Relaxed crystal structures

Pd8Zn2Se (P4/mmm), relaxed in r2SCAN:
{"group": "P4/mmm", "cell": {"a": 3.905, "c": 11.001}, "sites": [["Pd", "2e", 0, 0.5, 0.5], ["Pd", "2g", 0, 0, 0.3231], ["Pd", "4i", 0, 0.5, 0.1487], ["Zn", "2h", 0.5, 0.5, 0.3265], ["Se", "1a", 0, 0, 0]]}

ZnSc2Se4 (Pnma), relaxed in r2SCANh:
{"group": "Pnma", "cell": {"a": 13.416, "b": 7.752, "c": 6.393}, "sites": [["Sc", "4a", 0, 0, 0], ["Sc", "4c", 0.2407, 0.25, 0.5065], ["Zn", "4c", 0.4101, 0.25, 0.9082], ["Se", "4c", 0.0773, 0.25, 0.7515], ["Se", "4c", 0.4108, 0.25, 0.2827], ["Se", "8d", 0.1687, 0.5008, 0.2387]]}

ZnSc2Se4 (P63mc), relaxed in r2SCAN:
{"group": "P6_3mc", "cell": {"a": 7.775, "c": 12.711}, "sites": [["Sc", "6c", 0.168, 0.832, 0.25], ["Sc", "2b", "1/3", "2/3", 0.509], ["Zn", "2b", "1/3", "2/3", 0.9365], ["Zn", "2a", 0, 0, 0.5503], ["Se", "2a", 0, 0, 0.3625], ["Se", "2b", "1/3", "2/3", 0.1315], ["Se", "6c", 0.4915, 0.5085, 0.3789], ["Se", "6c", 0.1662, 0.8338, 0.6324]]}

Y2ZnSe4 (R-3m), relaxed in r2SCAN:
{"group": "R-3m", "cell": {"a": 8.156, "c": 59.361}, "sites": [["Y", "9e", 0.5, 0, 0], ["Y", "6c", 0, 0, 0.0531], ["Y", "18h", 0.8334, 0.1666, 0.1111], ["Y", "3b", 0, 0, 0.5], ["Zn", "6c", 0, 0, 0.7115], ["Zn", "6c", 0, 0, 0.4027], ["Zn", "6c", 0, 0, 0.1774], ["Se", "6c", 0, 0, 0.3607], ["Se", "6c", 0, 0, 0.7519], ["Se", "6c", 0, 0, 0.1369], ["Se", "18h", 0.8269, 0.1731, 0.0278], ["Se", "18h", 0.163, 0.837, 0.0826], ["Se", "18h", 0.5047, 0.4953, 0.1394]]}

Lu2ZnSe4 (R-3m), relaxed in r2SCAN:
{"group": "R-3m", "cell": {"a": 7.999, "c": 58.644}, "sites": [["Lu", "9e", 0.5, 0, 0], ["Lu", "6c", 0, 0, 0.0533], ["Lu", "18h", 0.8337, 0.1663, 0.1111], ["Lu", "3b", 0, 0, 0.5], ["Zn", "6c", 0, 0, 0.7116], ["Zn", "6c", 0, 0, 0.4027], ["Zn", "6c", 0, 0, 0.1775], ["Se", "6c", 0, 0, 0.3603], ["Se", "6c", 0, 0, 0.7524], ["Se", "6c", 0, 0, 0.1367], ["Se", "18h", 0.8289, 0.1711, 0.0274], ["Se", "18h", 0.1612, 0.8388, 0.0827], ["Se", "18h", 0.5024, 0.4976, 0.1389]]}

Er2ZnSe4 (R-3m), relaxed in r2SCAN:
{"group": "R-3m", "cell": {"a": 8.071, "c": 58.95}, "sites": [["Er", "9e", 0.5, 0, 0], ["Er", "6c", 0, 0, 0.0532], ["Er", "18h", 0.8335, 0.1665, 0.1111], ["Er", "3b", 0, 0, 0.5], ["Zn", "6c", 0, 0, 0.7115], ["Zn", "6c", 0, 0, 0.4027], ["Zn", "6c", 0, 0, 0.1775], ["Se", "6c", 0, 0, 0.3605], ["Se", "6c", 0, 0, 0.7522], ["Se", "6c", 0, 0, 0.1368], ["Se", "18h", 0.8281, 0.1719, 0.0276], ["Se", "18h", 0.162, 0.838, 0.0826], ["Se", "18h", 0.5033, 0.4967, 0.1391]]}

ZnThSe3 (Cmcm), relaxed in r2SCAN:
{"group": "Cmcm", "cell": {"a": 4.091, "b": 12.811, "c": 9.067}, "sites": [["Th", "4c", 0, 0.7504, 0.25], ["Zn", "4a", 0, 0, 0], ["Se", "4c", 0, 0.0789, 0.25], ["Se", "8f", 0, 0.3558, 0.0566]]}

Lu2ZnSe4 (Pnma), relaxed in r2SCAN:
{"group": "Pnma", "cell": {"a": 13.854, "b": 8.021, "c": 6.532}, "sites": [["Lu", "4a", 0, 0, 0], ["Lu", "4c", 0.238, 0.25, 0.4993], ["Zn", "4c", 0.4101, 0.25, 0.0927], ["Se", "4c", 0.0739, 0.25, 0.2534], ["Se", "4c", 0.4103, 0.25, 0.7246], ["Se", "8d", 0.1681, 0.5073, 0.7569]]}

Lu2ZnSe4 (P63mc), relaxed in r2SCAN:
{"group": "P6_3mc", "cell": {"a": 8.003, "c": 13.012}, "sites": [["Lu", "6c", 0.1681, 0.8319, 0.25], ["Lu", "2b", "1/3", "2/3", 0.5108], ["Zn", "2b", "1/3", "2/3", 0.9359], ["Zn", "2a", 0, 0, 0.5485], ["Se", "2a", 0, 0, 0.3647], ["Se", "2b", "1/3", "2/3", 0.1282], ["Se", "6c", 0.4943, 0.5057, 0.379], ["Se", "6c", 0.1627, 0.8373, 0.6285]]}
